Relaxed point defects in ScInTe3 (Fddd)

Each is one defect in a periodic cell, named by the atoms that it adds and removes. Nearby atoms may have rearranged, and its site needn't be the most stable one. Unless it was free, the lattice is the bulk crystal's, which may come from another functional.

In in place of one Te atom (In13Sc12Te35, charge -1), relaxed in r2SCAN:
60
Lattice="12.1586 0 0 6.0793 0 -12.4745 6.0793 12.7025 0" pbc="T T T"
Te 10.662 1.074 -11.591
Te 10.924 5.191 -11.603
Te 16.636 5.195 -11.595
Te 10.6 9.49 -11.553
Te 16.908 9.585 -11.511
Te 16.922 1.021 -11.437
Sc 7.734 1.086 -11.388
Sc 19.836 9.562 -11.405
Sc 13.782 5.589 -11.245
In 10.776 3.138 -9.561
In 16.767 7.383 -9.567
In 10.625 11.517 -9.473
Te 7.641 3.18 -9.359
Te 13.792 3.287 -9.445
Te 19.802 7.467 -9.392
Te 13.681 11.689 -9.41
Te 19.731 11.682 -9.403
Te 13.666 7.533 -9.236
In 16.847 3.198 -9.07
In 10.638 7.358 -9.118
In 16.7 11.52 -9.133
Sc 7.575 1.058 -7.351
Sc 19.693 9.598 -7.372
Te 10.51 1.07 -7.28
Sc 13.671 5.3 -7.268
Te 4.64 1.004 -7.196
Te 10.716 5.189 -7.191
Te 16.62 5.338 -7.158
Te 10.464 9.545 -7.193
Te 16.788 9.436 -7.15
Te 13.779 11.434 -5.471
Te 19.667 11.804 -5.383
Te 7.769 7.451 -5.313
Te 13.639 7.475 -5.307
Te 7.558 3.131 -5.182
Sc 4.59 3.159 -5.164
Te 13.805 3.154 -5.233
Sc 10.706 7.368 -5.155
Sc 16.716 11.661 -5.194
In 7.345 0.761 -3.567
In 7.646 9.691 -3.406
In 13.621 5.373 -3.335
Te 16.773 9.561 -3.161
Te 4.494 1.074 -3.088
Te 10.467 1.054 -3.092
Te 4.565 5.222 -3.068
Te 10.597 5.302 -3.079
In 7.526 5.538 -3.124
Te 10.634 9.499 -3.132
In 13.436 1.088 -2.987
In 13.699 9.554 -2.933
Sc 4.182 3.141 -1.102
Sc 10.559 7.445 -1.078
Sc 16.69 11.591 -1.116
Te 13.528 3.182 -0.951
Te 7.447 11.661 -1.02
Te 13.732 11.898 -0.954
Te 13.481 7.427 -0.948
Te 7.617 7.478 -0.916
In 8.555 2.414 -0.341

In in place of one Te atom (In13Sc12Te35, charge -3), relaxed in r2SCAN:
60
Lattice="12.1586 0 0 6.0793 0 -12.4745 6.0793 12.7025 0" pbc="T T T"
Sc 7.666 0.795 -11.659
Te 16.643 5.449 -11.648
Te 16.918 1.07 -11.52
Te 10.844 5.379 -11.467
Te 10.628 9.468 -11.473
Te 16.905 9.61 -11.473
Sc 13.737 5.206 -11.353
Sc 19.837 9.422 -11.429
Te 10.548 1.17 -11.326
In 19.028 4.17 -10.182
In 10.802 11.658 -9.578
In 9.686 3.422 -9.542
In 16.728 7.484 -9.546
Te 19.753 7.199 -9.416
Te 13.735 7.365 -9.378
Te 13.819 3.134 -9.35
Te 19.872 11.461 -9.344
Te 13.735 11.863 -9.299
In 10.776 7.402 -9.203
In 16.948 11.745 -9.167
In 16.631 3.173 -8.893
Te 10.772 5.245 -7.258
Sc 13.722 5.248 -7.331
Sc 19.712 9.391 -7.282
Te 10.492 9.525 -7.298
Te 16.78 9.525 -7.272
Te 10.513 1.109 -7.199
Te 4.695 0.967 -7.109
Te 16.625 5.482 -7.099
Sc 7.622 0.901 -6.998
Te 7.577 3.252 -5.377
Te 7.751 7.233 -5.36
Te 13.597 7.53 -5.398
Te 13.862 3.179 -5.262
Te 19.691 11.56 -5.327
Sc 10.684 7.425 -5.196
Te 13.807 11.49 -5.223
Sc 16.769 11.661 -5.156
Sc 4.641 3.221 -5.147
In 13.679 5.413 -3.445
In 7.476 9.346 -3.387
In 7.615 1.066 -3.325
Te 10.622 9.585 -3.22
Te 10.627 1.029 -3.085
Te 4.612 1.138 -3.053
Te 4.57 5.278 -3.076
Te 10.679 5.366 -3.13
Te 16.664 9.53 -3.136
In 13.702 0.975 -2.968
In 7.605 5.328 -2.851
In 13.612 9.46 -2.842
Sc 10.635 7.56 -1.173
Sc 16.67 11.612 -1.074
Sc 4.566 3.219 -1.01
Te 7.463 11.409 -0.967
Te 7.492 3.15 -0.939
Te 13.576 7.293 -0.945
Te 7.717 7.489 -0.901
Te 13.74 11.606 -0.881
Te 13.777 3.258 -0.68

In in place of one Sc atom (In13Sc11Te36, charge -2), relaxed in r2SCAN:
60
Lattice="12.1586 0 0 6.0793 0 -12.4745 6.0793 12.7025 0" pbc="T T T"
Te 10.758 5.4 -11.557
Te 10.471 1.116 -11.541
Te 16.936 1.06 -11.523
Te 16.662 5.274 -11.514
Te 10.546 9.486 -11.539
Te 16.809 9.579 -11.499
Sc 13.701 5.306 -11.379
Sc 19.764 9.492 -11.389
In 7.631 1.02 -11.072
In 10.683 3.279 -9.593
In 16.825 7.417 -9.557
In 10.737 11.603 -9.574
Te 13.659 3.184 -9.358
Te 19.789 11.589 -9.372
Te 13.725 7.359 -9.319
Te 19.773 7.415 -9.334
Te 7.628 3.232 -9.243
In 16.759 3.253 -9.227
In 10.759 7.421 -9.222
Te 13.685 11.56 -9.197
In 16.835 11.583 -9.21
Te 4.625 1.085 -7.305
Te 10.481 1.052 -7.335
Sc 13.606 5.263 -7.309
Te 10.495 9.544 -7.269
Sc 19.705 9.503 -7.302
Sc 7.554 1.07 -7.246
Te 10.66 5.29 -7.221
Te 16.556 5.329 -7.243
Te 16.766 9.478 -7.206
Te 19.712 11.799 -5.384
Te 13.834 3.122 -5.282
Sc 4.614 3.205 -5.175
Te 7.57 3.207 -5.224
Sc 10.643 7.445 -5.175
Te 13.813 11.629 -5.239
Sc 16.774 11.682 -5.209
Te 13.588 7.311 -5.118
Te 7.715 7.506 -5.147
In 7.614 9.736 -3.362
In 7.493 1.039 -3.272
Te 10.62 1.04 -3.158
In 13.48 5.12 -3.233
Te 4.619 5.325 -3.187
Te 10.522 5.342 -3.158
Te 16.671 9.562 -3.204
Te 4.522 1.123 -3.15
Te 10.667 9.511 -3.129
In 13.588 1.036 -2.904
In 13.651 9.591 -2.894
In 7.517 5.176 -2.784
Sc 4.607 3.258 -1.181
Sc 16.664 11.593 -1.177
Sc 10.609 7.418 -1.112
Te 7.454 11.496 -1.054
Te 13.812 3.247 -1.039
Te 7.686 7.394 -0.962
Te 13.548 7.409 -1.001
Te 7.525 3.015 -0.866
Te 13.747 11.709 -0.911
